Relaxed structures from a DFT study of an O vacancy near the interface of GeO2 on Ge(001)

They can include metastable forms and reference structures, such as a clean host or a free molecule. Learned potentials proposed many of the starting structures, and made any amorphous part.

A periodic cell (Ge124H6O62), relaxed in HSE06:
192
Lattice="11.3532 0 0 0 11.3532 0 0.4811 -0.3806 28.5721" pbc="T T T"
O 8.28 1.863 0.005
H 4.325 9.311 0.059
O 4.882 5.116 0.169
O 5.834 0.427 0.495
O 3.175 2.868 0.807
O 8.643 8.248 0.774
H 11.154 5.388 0.984
Ge 7.205 1.26 1.276
Ge 2.044 7.428 1.317
Ge 2.011 1.667 1.425
Ge 9.799 9.485 1.364
Ge 4.274 4.091 1.486
Ge 10.19 4.343 1.541
Ge 3.867 9.179 1.5
Ge 7.482 7.141 1.601
Ge 0.196 2.735 2.75
Ge 5.927 2.78 2.737
Ge 0.211 8.389 2.688
Ge 3.061 11.192 2.716
Ge 8.59 11.162 2.692
Ge 2.934 5.628 2.784
Ge 5.754 8.348 2.84
Ge 8.741 5.609 3.001
Ge 4.508 1.278 4.136
Ge 10.076 1.255 4.086
Ge 1.541 4.185 4.209
Ge 7.181 9.835 4.198
Ge 1.534 9.884 4.158
Ge 7.259 4.153 4.267
Ge 4.409 6.91 4.273
Ge 10.214 7.037 4.273
Ge 3.028 2.722 5.53
Ge 8.708 2.691 5.582
Ge 2.974 8.426 5.579
Ge 8.677 8.442 5.584
Ge 0.112 11.25 5.595
Ge 5.82 5.525 5.69
Ge 0.191 5.574 5.694
Ge 5.851 11.264 5.654
Ge 1.571 1.331 6.965
Ge 10.09 4.132 7.033
Ge 7.267 7.007 7.008
Ge 4.399 9.83 7.018
Ge 10.065 9.841 7.049
Ge 7.29 1.312 7.051
Ge 4.397 4.099 7.062
Ge 1.608 7.004 7.066
Ge 2.97 -0.093 8.399
Ge 0.176 2.727 8.435
Ge 8.662 5.575 8.417
Ge 0.143 8.406 8.447
Ge 5.838 8.413 8.432
Ge 8.674 -0.1 8.492
Ge 5.846 2.708 8.46
Ge 3.007 5.561 8.477
Ge 4.387 1.298 9.847
Ge 7.253 4.174 9.842
Ge 1.58 9.834 9.832
Ge 10.12 1.32 9.882
Ge 1.571 4.138 9.888
Ge 4.442 6.99 9.876
Ge 10.067 6.978 9.86
Ge 7.232 9.828 9.89
Ge 8.692 2.788 11.246
Ge 5.765 -0.12 11.282
Ge 11.539 -0.128 11.274
Ge 3.007 2.717 11.301
Ge 5.836 5.55 11.293
Ge 11.485 5.564 11.277
Ge 3.01 8.437 11.256
Ge 8.653 8.395 11.295
Ge 7.186 1.396 12.574
Ge 1.576 7.009 12.631
Ge 1.615 1.252 12.716
Ge 4.407 4.155 12.735
Ge 10.091 4.16 12.74
Ge 7.221 6.974 12.721
Ge 10.115 9.813 12.681
Ge 4.369 9.834 12.77
Ge 8.612 -0.029 13.886
Ge 5.828 2.72 14.145
Ge 11.557 2.683 14.076
Ge 2.95 5.606 14.082
Ge 5.766 8.366 14.148
Ge 11.569 8.387 14.115
Ge 8.663 5.605 14.151
Ge 2.975 -0.122 14.277
Ge 7.294 9.869 15.308
Ge 10.05 1.253 15.371
Ge 1.607 4.12 15.483
Ge 10.163 6.973 15.549
Ge 7.239 4.172 15.553
Ge 4.251 7.021 15.622
Ge 4.492 1.267 15.66
Ge 1.534 9.765 15.724
Ge 9.153 8.956 16.558
Ge 10.878 10.772 16.726
Ge 8.929 2.896 16.77
Ge 3.3 3.039 16.926
Ge 11.331 5.272 16.875
Ge 5.619 5.455 16.879
Ge 5.998 11.125 16.902
O 10.069 4.115 17.299
Ge 2.915 8.384 17.292
O 4.482 4.238 17.498
H 6.885 0.615 17.817
H 0.578 5.638 18.211
O 6.356 6.418 18.18
O 8.395 8.828 18.163
O 8.451 2.174 18.316
O 10.838 0.134 18.362
O 2.472 2.515 18.401
Ge 4.667 9.717 18.386
O 2.069 7.404 18.584
O 10.641 7.483 19.319
O 3.931 11.071 19.257
O 6.746 3.912 19.565
O 5.481 8.723 19.612
Ge 6.336 7.211 19.739
Ge 9.174 8.399 19.657
O 1.095 9.676 19.696
Ge 8.246 3.024 19.815
Ge 0.921 7.948 19.804
Ge 11.094 10.758 19.916
Ge 2.592 2.984 20.077
O 9.638 3.986 20.208
O 3.844 4.177 20.264
O 7.933 7.475 20.432
O 9.709 9.841 20.494
O 1.111 3.751 20.555
Ge 5.499 4.401 20.707
Ge 3.962 0.227 20.91
O 5.637 6.123 20.929
O 11.576 0.652 20.994
O 2.91 1.595 21.072
O 8.017 1.889 21.114
O 5.593 0.67 21.335
Ge 10.93 3.849 21.371
O 1.137 7.498 21.476
O 3.469 10.248 21.907
Ge 6.568 1.897 22.083
O 5.863 3.495 22.153
O 10.85 5.32 22.262
O 5.596 8.376 22.548
O 10.616 2.627 22.568
Ge 11.316 1.038 22.672
Ge 11.667 6.726 22.828
Ge 4.391 9.497 23.174
O 10.3 -0.195 23.324
O 10.323 7.572 23.615
O 1.382 1.092 23.675
O 7.004 1.507 23.707
O 3.337 3.08 23.686
O 7.627 6.393 23.657
Ge 6.034 7.132 23.727
O 4.566 6.142 23.946
O 1.599 6.348 23.954
H 3.847 3.788 24.092
O 3.208 8.659 24.141
O 5.063 10.808 24.107
O 7.966 10.332 24.51
Ge 6.601 0.071 24.592
Ge 2.071 2.373 24.636
Ge 3.119 6.972 24.568
Ge 9.075 6.865 24.682
O 0.846 3.589 24.912
Ge 9.56 10.998 24.898
O 6.03 8.18 25.137
O 9.911 5.443 25.345
H 9.536 0.946 25.674
O 10.262 9.674 25.802
O 2.799 1.623 26.04
Ge 11.144 4.397 26.029
O 6.501 0.581 26.255
O 3.065 6.717 26.297
Ge 7.328 7.968 26.292
O 1.576 10.376 26.358
O 10.299 3.071 26.807
Ge 2.693 0.191 27.017
O 6.777 6.466 27.029
O 0.522 7.811 27.004
Ge 11.544 9.512 26.963
O 0.825 5.153 27.231
O 4.22 10.729 27.308
O 6.967 9.33 27.376
Ge 1.748 6.639 27.469
Ge 5.977 10.802 27.466
O 7.895 4.029 27.905
Ge 9.342 3.122 28.279
Ge 6.962 5.42 28.408
O 1.879 0.612 28.5
O 10.943 9.969 28.539

A periodic cell (Ge124H6O62), relaxed in HSE06:
192
Lattice="11.3532 0 0 0 11.3532 0 0.4811 -0.3806 28.5721" pbc="T T T"
H 4.265 9.304 0.01
O 4.827 5.072 0.146
O 5.948 0.153 0.438
O 3.098 2.878 0.845
O 8.646 8.188 0.907
H 11.053 5.397 0.964
Ge 7.136 1.229 1.214
Ge 2.013 7.425 1.316
Ge 1.876 1.726 1.442
Ge 9.792 9.462 1.404
Ge 4.226 4.091 1.491
Ge 10.095 4.351 1.536
Ge 3.819 9.193 1.46
Ge 7.401 7.098 1.631
Ge 5.86 2.738 2.711
Ge 0.187 8.363 2.715
Ge 2.963 11.194 2.658
Ge 8.571 11.191 2.661
Ge 0.116 2.786 2.795
Ge 2.904 5.638 2.793
Ge 5.7 8.37 2.832
Ge 8.666 5.588 3.027
Ge 4.425 1.26 4.105
Ge 10.031 1.261 4.101
Ge 1.498 4.215 4.226
Ge 1.503 9.874 4.16
Ge 7.149 9.856 4.168
Ge 7.201 4.103 4.261
Ge 4.375 6.926 4.275
Ge 10.159 7.021 4.278
Ge 2.981 2.721 5.522
Ge 8.659 2.677 5.598
Ge 2.943 8.427 5.589
Ge 8.635 8.451 5.57
Ge 11.431 11.244 5.591
Ge 5.801 11.266 5.628
Ge 5.782 5.513 5.675
Ge 0.147 5.585 5.714
Ge 1.541 1.321 6.963
Ge 10.056 4.121 7.038
Ge 7.239 6.995 6.991
Ge 4.378 9.825 7.017
Ge 10.031 9.836 7.045
Ge 7.238 1.299 7.051
Ge 4.361 4.095 7.054
Ge 1.575 7.01 7.076
Ge 2.95 -0.099 8.399
Ge 0.15 2.717 8.434
Ge 8.636 5.572 8.415
Ge 5.818 8.401 8.424
Ge 8.641 -0.108 8.487
Ge 5.813 2.708 8.46
Ge 2.979 5.556 8.474
Ge 11.468 8.409 8.453
Ge 4.367 1.29 9.848
Ge 7.234 4.165 9.842
Ge 1.563 9.827 9.837
Ge 10.098 1.307 9.876
Ge 1.549 4.129 9.884
Ge 4.426 6.977 9.87
Ge 10.049 6.969 9.861
Ge 7.215 9.81 9.886
Ge 8.684 2.779 11.243
Ge 5.757 -0.13 11.275
Ge 11.522 -0.134 11.276
Ge 2.987 2.71 11.3
Ge 5.824 5.543 11.294
Ge 11.47 5.553 11.277
Ge 2.999 8.422 11.254
Ge 8.645 8.387 11.297
Ge 7.192 1.375 12.567
Ge 1.572 6.989 12.633
Ge 1.6 1.246 12.717
Ge 4.398 4.139 12.731
Ge 10.088 4.145 12.745
Ge 7.225 6.959 12.719
Ge 10.109 9.802 12.689
Ge 4.368 9.819 12.76
Ge 8.613 -0.041 13.903
Ge 5.837 2.705 14.124
Ge 11.55 2.67 14.096
Ge 2.943 5.581 14.089
Ge 5.78 8.359 14.136
Ge 11.576 8.377 14.116
Ge 8.67 5.593 14.158
Ge 2.977 -0.131 14.257
Ge 7.303 9.849 15.325
Ge 10.046 1.24 15.402
Ge 1.616 4.089 15.513
Ge 7.242 4.149 15.546
Ge 4.514 1.242 15.627
Ge 4.275 7.006 15.59
Ge 10.181 6.957 15.555
Ge 1.551 9.764 15.712
Ge 9.175 8.941 16.565
Ge 10.9 10.759 16.744
Ge 8.915 2.883 16.8
Ge 3.343 2.989 16.917
Ge 11.337 5.249 16.891
Ge 5.625 5.436 16.859
Ge 6.004 11.115 16.911
Ge 2.963 8.375 17.237
O 10.043 4.124 17.299
O 4.502 4.211 17.493
H 6.891 0.625 17.811
H 0.569 5.56 18.246
O 6.366 6.407 18.155
O 8.443 8.802 18.182
O 10.867 0.1 18.395
O 8.447 2.22 18.379
O 2.64 2.336 18.407
O 2.091 7.32 18.442
Ge 4.694 9.693 18.409
O 10.674 7.385 19.331
O 3.966 11.002 19.347
O 6.769 3.991 19.638
O 5.538 8.708 19.625
O 1.146 9.572 19.59
Ge 6.365 7.179 19.719
Ge 0.985 7.845 19.699
Ge 9.225 8.335 19.661
Ge 8.274 3.108 19.86
Ge 11.177 10.668 19.913
Ge 2.684 2.863 20.065
O 9.676 4.068 20.249
O 3.816 4.178 20.239
O 1.116 3.522 20.407
O 7.965 7.418 20.418
O 9.797 9.756 20.515
Ge 5.459 4.429 20.727
O 5.583 6.159 20.925
Ge 4.102 0.139 20.997
O 0.427 0.461 21.039
O 3.11 1.569 21.16
O 8.049 2.005 21.187
Ge 11.018 3.76 21.324
O 1.353 7.354 21.329
O 5.737 0.604 21.396
O 3.711 10.123 22.003
Ge 6.594 1.931 22.126
O 5.7 3.444 22.155
O 11.176 5.152 22.331
O 10.611 2.499 22.441
Ge 11.4 0.967 22.66
Ge 0.633 6.621 22.744
O 6.019 8.508 22.946
O 7.838 6.03 23.124
O 10.373 -0.224 23.362
O 10.549 7.431 23.433
Ge 4.633 9.519 23.359
O 1.476 1.167 23.629
H 4.033 3.195 23.599
O 6.971 1.703 23.794
O 3.169 3.554 23.821
O 1.956 6.373 23.849
Ge 6.534 7.057 23.793
O 5.03 6.262 24.238
Ge 9.19 6.584 24.18
O 5.135 10.949 24.201
O 3.513 8.636 24.35
Ge 2.023 2.515 24.604
Ge 3.423 6.921 24.667
O 7.996 10.596 24.673
Ge 6.625 0.297 24.758
O 0.674 3.588 24.823
Ge 9.665 -0.303 24.965
O 7.859 7.6 24.964
O 9.869 5.466 25.322
H 9.846 0.982 25.75
O 10.273 9.623 25.773
O 2.721 1.803 26.031
Ge 11.091 4.407 26.022
O 3.187 6.544 26.347
O 6.31 0.843 26.377
O 1.456 10.577 26.362
O 6.026 9.392 26.703
O 10.238 3.112 26.821
O 0.744 7.861 26.818
Ge 11.558 9.497 26.932
Ge 7.526 8.278 26.965
Ge 2.461 0.448 27.084
O 6.51 6.724 27.14
O 0.79 5.18 27.185
Ge 1.803 6.611 27.443
Ge 5.687 10.935 27.425
O 3.963 -0.216 27.658
O 7.892 4.238 27.754
Ge 9.216 3.209 28.252
Ge 6.833 5.517 28.344
O 1.564 0.923 28.501
O 8.582 1.58 28.498
O 10.977 9.847 28.538

A periodic cell (Ge124H6O62, charge -1, net moment 1 μB), relaxed in HSE06:
192
Lattice="11.3532 0 0 0 11.3532 0 0.4811 -0.3806 28.5721" pbc="T T T"
O 8.203 2.01 0.015
H 4.322 9.292 0.078
O 4.959 4.924 0.159
O 5.727 0.689 0.581
O 8.605 8.246 0.836
O 3.131 2.873 0.884
H 11.163 5.447 1.063
Ge 7.183 1.378 1.314
Ge 2.009 7.439 1.315
Ge 9.761 9.492 1.382
Ge 1.94 1.688 1.464
Ge 4.271 4.067 1.535
Ge 10.178 4.383 1.548
Ge 3.831 9.178 1.504
Ge 7.427 7.125 1.617
Ge 0.187 8.403 2.701
Ge 3.03 11.198 2.708
Ge 8.562 11.203 2.676
Ge 0.159 2.773 2.789
Ge 5.913 2.814 2.836
Ge 2.928 5.654 2.781
Ge 5.723 8.364 2.854
Ge 8.713 5.623 3.018
Ge 10.046 1.274 4.103
Ge 4.477 1.276 4.154
Ge 1.538 4.213 4.221
Ge 1.516 9.898 4.168
Ge 7.162 9.861 4.19
Ge 7.253 4.189 4.326
Ge 4.391 6.928 4.291
Ge 10.194 7.05 4.283
Ge 3.014 2.737 5.542
Ge 8.695 2.705 5.613
Ge 2.956 8.441 5.591
Ge 8.663 8.468 5.583
Ge 0.095 11.268 5.602
Ge 0.183 5.595 5.704
Ge 5.804 5.559 5.723
Ge 5.834 11.27 5.665
Ge 1.561 1.343 6.974
Ge 10.092 4.145 7.047
Ge 7.263 7.035 7.023
Ge 4.392 9.835 7.031
Ge 7.273 1.32 7.064
Ge 4.389 4.111 7.075
Ge 1.599 7.019 7.081
Ge 10.056 9.855 7.056
Ge 2.966 -0.081 8.405
Ge 0.177 2.74 8.447
Ge 8.661 5.591 8.422
Ge 5.836 8.43 8.448
Ge 8.668 -0.089 8.501
Ge 5.839 2.722 8.472
Ge 3.002 5.574 8.487
Ge 11.49 8.421 8.457
Ge 7.258 4.183 9.848
Ge 1.582 9.843 9.84
Ge 4.386 1.306 9.854
Ge 10.124 1.327 9.886
Ge 1.573 4.149 9.898
Ge 4.447 6.996 9.883
Ge 10.069 6.987 9.869
Ge 7.235 9.837 9.902
Ge 8.704 2.796 11.248
Ge 0.19 -0.12 11.281
Ge 5.772 -0.109 11.286
Ge 3.01 2.726 11.306
Ge 5.846 5.559 11.299
Ge 11.489 5.573 11.285
Ge 3.017 8.443 11.26
Ge 8.662 8.403 11.304
Ge 7.21 1.394 12.571
Ge 1.587 7.013 12.634
Ge 1.62 1.262 12.72
Ge 4.418 4.159 12.734
Ge 10.103 4.163 12.747
Ge 7.239 6.976 12.727
Ge 10.128 9.816 12.691
Ge 4.382 9.838 12.768
Ge 8.627 -0.031 13.899
Ge 5.856 2.724 14.124
Ge 11.564 2.685 14.091
Ge 2.96 5.606 14.082
Ge 0.238 8.393 14.123
Ge 5.788 8.374 14.143
Ge 8.683 5.606 14.161
Ge 2.988 -0.115 14.266
Ge 7.319 9.861 15.323
Ge 10.062 1.249 15.391
Ge 1.628 4.115 15.492
Ge 4.53 1.265 15.622
Ge 7.259 4.161 15.55
Ge 4.279 7.025 15.598
Ge 10.194 6.967 15.556
Ge 1.561 9.78 15.723
Ge 9.183 8.943 16.571
Ge 10.899 10.766 16.741
Ge 8.93 2.881 16.795
Ge 6.016 -0.221 16.897
Ge 3.352 3.022 16.89
Ge 11.351 5.258 16.891
Ge 5.643 5.457 16.853
O 10.071 4.114 17.284
Ge 2.965 8.394 17.256
O 4.497 4.249 17.477
H 6.905 0.639 17.795
O 6.404 6.435 18.12
H 0.586 5.594 18.238
O 8.458 8.792 18.182
O 8.45 2.172 18.343
O 2.595 2.386 18.348
O 10.828 0.11 18.38
Ge 4.704 9.719 18.389
O 2.096 7.378 18.483
O 10.702 7.423 19.335
O 3.968 11.046 19.282
O 6.739 3.917 19.556
O 5.562 8.732 19.58
O 1.12 9.639 19.612
Ge 6.368 7.192 19.702
Ge 9.229 8.325 19.675
Ge 8.233 3.031 19.844
Ge 0.999 7.905 19.762
Ge 11.12 10.701 19.918
Ge 2.616 2.896 20.018
O 9.626 3.995 20.208
O 3.824 4.126 20.24
O 1.066 3.598 20.321
O 7.968 7.393 20.405
O 9.753 9.771 20.511
Ge 5.474 4.406 20.684
O 5.56 6.134 20.831
Ge 3.993 0.194 20.942
O 11.617 0.566 21.012
O 2.904 1.541 21.061
O 8.007 1.926 21.167
O 5.608 0.706 21.34
Ge 10.988 3.82 21.288
O 1.368 7.446 21.386
O 3.529 10.206 21.927
Ge 6.548 1.937 22.13
O 5.847 3.538 22.147
O 11.076 5.313 22.099
O 10.706 2.627 22.519
O 5.676 8.395 22.619
Ge 11.335 1.015 22.671
Ge 0.519 6.692 22.757
Ge 4.451 9.488 23.227
O 10.225 -0.124 23.329
O 10.554 7.563 23.477
O 3.436 2.927 23.647
O 7.734 6.442 23.643
O 1.397 1.017 23.681
O 6.938 1.586 23.77
O 1.812 6.254 23.857
Ge 6.191 7.207 23.852
H 3.915 3.675 24.018
O 4.728 6.181 24.05
O 5.042 10.862 24.127
O 3.259 8.655 24.187
Ge 2.137 2.297 24.61
Ge 3.24 6.957 24.591
O 7.937 10.466 24.622
Ge 6.544 0.154 24.682
Ge 9.282 6.912 24.664
Ge 9.555 -0.277 24.938
O 0.974 3.541 24.907
O 10.123 5.338 25.102
O 6.15 8.295 25.217
H 9.62 1.014 25.729
O 10.28 9.72 25.767
Ge 11.231 4.356 25.979
O 2.82 1.596 26.052
O 6.342 0.693 26.325
O 3.075 6.735 26.323
O 1.554 10.374 26.436
Ge 7.338 8.082 26.544
O 10.384 3.05 26.816
O 0.493 7.797 27.011
Ge 11.503 9.495 26.965
Ge 2.591 0.245 27.103
O 0.86 5.128 27.232
O 6.476 6.587 27.163
Ge 1.738 6.635 27.454
O 6.695 9.449 27.603
O 4.092 10.848 27.558
Ge 5.847 10.954 27.59
O 8.065 4.276 27.737
Ge 9.367 3.221 28.232
Ge 6.919 5.448 28.375
O 1.718 0.756 28.528
O 10.89 9.95 28.54

A periodic cell (Ge124H6O62, charge -2), relaxed in HSE06:
192
Lattice="11.3532 0 0 0 11.3532 0 0.4811 -0.3806 28.5721" pbc="T T T"
H 4.361 9.299 0.085
O 4.894 5.061 0.184
O 5.794 0.409 0.496
O 3.173 2.849 0.825
O 8.641 8.207 0.781
H 11.129 5.331 0.962
Ge 7.175 1.235 1.283
Ge 2.028 7.4 1.272
Ge 9.804 9.435 1.387
Ge 2.023 1.643 1.472
Ge 4.263 4.073 1.525
Ge 10.172 4.295 1.55
Ge 3.856 9.139 1.517
Ge 7.482 7.116 1.643
Ge 0.227 8.352 2.703
Ge 8.594 11.144 2.685
Ge 3.103 11.171 2.722
Ge 0.197 2.712 2.773
Ge 5.926 2.763 2.765
Ge 2.913 5.623 2.798
Ge 5.758 8.347 2.852
Ge 8.751 5.58 3.019
Ge 10.075 1.225 4.105
Ge 4.508 1.264 4.165
Ge 1.544 4.165 4.231
Ge 7.191 9.821 4.211
Ge 1.55 9.87 4.16
Ge 7.262 4.131 4.293
Ge 4.413 6.895 4.281
Ge 10.22 7.019 4.292
Ge 3.047 2.722 5.545
Ge 8.729 2.681 5.594
Ge 2.99 8.421 5.583
Ge 8.693 8.442 5.594
Ge 0.139 11.244 5.602
Ge 5.836 5.526 5.705
Ge 0.209 5.568 5.714
Ge 5.874 11.261 5.669
Ge 1.587 1.328 6.985
Ge 7.281 7.007 7.028
Ge 4.418 9.826 7.03
Ge 7.311 1.311 7.071
Ge 4.408 4.099 7.084
Ge 10.108 4.127 7.053
Ge 1.628 7.006 7.085
Ge 10.084 9.838 7.061
Ge 2.999 -0.082 8.411
Ge 8.694 5.591 8.428
Ge 5.866 8.422 8.448
Ge 8.713 -0.088 8.505
Ge 0.21 2.738 8.451
Ge 5.878 2.727 8.471
Ge 3.046 5.586 8.491
Ge 0.181 8.425 8.459
Ge 4.422 1.311 9.858
Ge 10.152 1.335 9.904
Ge 1.603 4.16 9.902
Ge 7.284 4.193 9.856
Ge 4.468 7.01 9.903
Ge 10.106 6.993 9.875
Ge 1.615 9.849 9.854
Ge 7.26 9.845 9.904
Ge 0.23 -0.102 11.291
Ge 5.811 -0.089 11.299
Ge 3.05 2.742 11.31
Ge 8.743 2.827 11.258
Ge 5.876 5.575 11.305
Ge 11.537 5.599 11.295
Ge 8.695 8.421 11.304
Ge 3.061 8.48 11.282
Ge 7.232 1.434 12.584
Ge 1.662 1.28 12.735
Ge 1.621 7.046 12.656
Ge 7.262 7.003 12.733
Ge 10.156 9.838 12.699
Ge 4.449 4.18 12.75
Ge 10.137 4.197 12.761
Ge 4.411 9.875 12.802
Ge 8.662 0.013 13.892
Ge 0.26 2.727 14.089
Ge 3.001 5.644 14.094
Ge 0.263 8.425 14.139
Ge 5.882 2.759 14.156
Ge 8.717 5.653 14.168
Ge 5.821 8.408 14.16
Ge 3.034 -0.067 14.304
Ge 7.346 9.911 15.318
Ge 10.101 1.295 15.378
Ge 1.659 4.163 15.505
Ge 7.287 4.217 15.565
Ge 10.208 7.014 15.582
Ge 4.304 7.061 15.632
Ge 4.548 1.319 15.691
Ge 1.58 9.816 15.739
Ge 9.203 9.009 16.574
Ge 8.976 2.936 16.774
Ge 10.926 10.825 16.75
Ge 6.046 -0.195 16.916
Ge 3.367 3.105 16.946
Ge 11.378 5.304 16.895
Ge 5.674 5.503 16.895
O 10.128 4.133 17.334
Ge 2.953 8.416 17.288
O 4.526 4.314 17.559
H 6.924 0.615 17.869
H 0.621 5.652 18.241
O 6.432 6.443 18.207
O 8.418 8.892 18.177
O 8.466 2.196 18.311
O 10.871 0.201 18.39
O 2.529 2.558 18.418
Ge 4.701 9.744 18.383
O 2.105 7.438 18.594
O 10.658 7.528 19.301
O 3.952 11.092 19.263
O 6.74 3.908 19.575
O 5.506 8.75 19.625
Ge 9.198 8.446 19.66
O 1.119 9.712 19.691
Ge 8.243 3.022 19.815
Ge 6.373 7.247 19.753
Ge 0.941 7.983 19.79
Ge 11.124 10.796 19.925
Ge 2.615 3.015 20.092
O 9.634 3.981 20.211
O 3.841 4.229 20.321
O 7.966 7.526 20.453
O 9.744 9.876 20.512
O 1.116 3.753 20.564
Ge 5.511 4.429 20.72
Ge 3.967 0.24 20.915
O 5.682 6.148 20.943
O 11.612 0.667 21.024
O 2.94 1.626 21.085
O 8.013 1.894 21.124
O 5.597 0.673 21.357
Ge 10.93 3.855 21.367
O 1.121 7.54 21.468
O 3.455 10.263 21.907
Ge 6.564 1.911 22.097
O 5.872 3.513 22.163
O 10.826 5.35 22.208
O 5.589 8.403 22.538
O 10.617 2.639 22.572
Ge 11.327 1.055 22.695
Ge 11.652 6.738 22.805
Ge 4.369 9.499 23.174
O 10.3 -0.167 23.347
O 7.617 6.402 23.611
O 10.319 7.572 23.617
O 1.409 1.093 23.67
O 6.97 1.526 23.729
O 3.349 3.086 23.733
Ge 6.026 7.135 23.693
O 4.564 6.135 23.879
O 1.606 6.308 23.876
O 3.191 8.634 24.123
O 5.032 10.812 24.11
H 3.859 3.784 24.154
Ge 3.109 6.935 24.527
O 7.938 10.352 24.473
Ge 6.567 0.077 24.602
Ge 2.069 2.369 24.661
Ge 9.056 6.846 24.667
O 0.806 3.551 24.882
Ge 9.521 11.018 24.906
O 6.013 8.151 25.125
O 9.855 5.37 25.246
H 9.474 0.97 25.674
O 10.202 9.696 25.816
Ge 11.075 4.346 25.99
O 2.774 1.631 26.077
O 3.038 6.607 26.232
O 6.463 0.567 26.266
Ge 7.295 7.935 26.303
O 1.518 10.42 26.341
O 10.247 3.013 26.772
O 0.536 7.793 26.791
Ge 11.525 9.477 26.928
Ge 2.658 0.186 27.045
O 6.725 6.463 27.066
O 0.721 5.135 27.177
O 6.96 9.33 27.346
O 4.183 10.698 27.272
Ge 1.697 6.599 27.409
Ge 5.936 10.777 27.476
O 7.922 4.066 27.853
Ge 9.318 3.098 28.272
Ge 6.958 5.404 28.44
O 1.873 0.596 28.538
O 10.986 9.863 28.537
O 8.692 1.47 28.551
